Relaxed surfaces of Tm2Ni2Pb (Cmmm)

Miller indices refer to the conventional cell with roughly a = 4.0 Å, b = 14.0 Å, c = 3.6 Å. A slab's termination, or an adsorbate's site, needn't be the most stable one. Unless it was free, the lattice is the bulk crystal's, which may come from another functional.

A (010) slab (4 Ni, 2 Pb and 4 Tm atoms), relaxed in RPBE with the first 4 atoms held:
10
Lattice="3.6864 0 0 0 4.0042 0 0 0 27.6067" pbc="T T F"
Tm 0 2.002 10.736
Pb 1.843 0 12.781
Tm 0 2.002 14.826
Ni 1.843 0 15.667
Tm 0 0 7.715
Ni 1.843 2.002 8.479
Ni 1.843 0 9.872
Ni 1.843 2.002 17.085
Tm 0 0 17.932
Pb 1.843 2.002 20.051

A (010) slab with CO added as an adsorbate (1 C, 8 Ni, 1 O, 4 Pb and 8 Tm atoms), relaxed in RPBE with the first 12 atoms held:
22
Lattice="3.6864 4.0042 0 -3.6864 4.0042 0 0 0 27.6067" pbc="T T F"
Pb -1.843 2.002 6.306
Pb 1.843 2.002 6.306
Tm 0 0 8.425
Tm 0 4.004 8.425
Ni -1.843 2.002 9.271
Ni 1.843 2.002 9.271
Ni -1.843 4.004 10.69
Ni 1.843 4.004 10.69
Tm 0 2.002 11.531
Tm 0 6.006 11.531
Pb -1.843 4.004 13.576
Pb 1.843 4.004 13.576
Tm -0.013 1.995 15.625
Tm 0.013 5.999 15.625
Ni -1.843 4.047 16.373
Ni 1.843 3.958 16.496
Ni -1.843 2.111 17.773
Ni -1.843 5.91 17.809
Tm 0.084 3.929 18.747
Tm 3.602 3.929 18.747
C 1.843 5.743 19.507
O 1.843 4.662 20.25

A (010) slab with CO added as an adsorbate (1 C, 8 Ni, 1 O, 4 Pb and 8 Tm atoms), relaxed in RPBE with the first 12 atoms held:
22
Lattice="3.6864 4.0042 0 -3.6864 4.0042 0 0 0 27.6067" pbc="T T F"
Pb -1.843 2.002 6.306
Pb 1.843 2.002 6.306
Tm 0 0 8.425
Tm 0 4.004 8.425
Ni -1.843 2.002 9.271
Ni 1.843 2.002 9.271
Ni -1.843 4.004 10.69
Ni 1.843 4.004 10.69
Tm 0 2.002 11.531
Tm 0 6.006 11.531
Pb -1.843 4.004 13.576
Pb 1.843 4.004 13.576
Tm -0.012 2.002 15.598
Tm 0.012 6.006 15.598
Ni -1.843 3.942 16.477
Ni 1.843 4.066 16.477
Ni 1.843 2.002 17.76
Ni -1.843 2.002 18.092
Tm 0 0 18.554
Tm 0 4.004 18.554
C -1.843 2.002 19.85
O -1.843 2.002 21.052
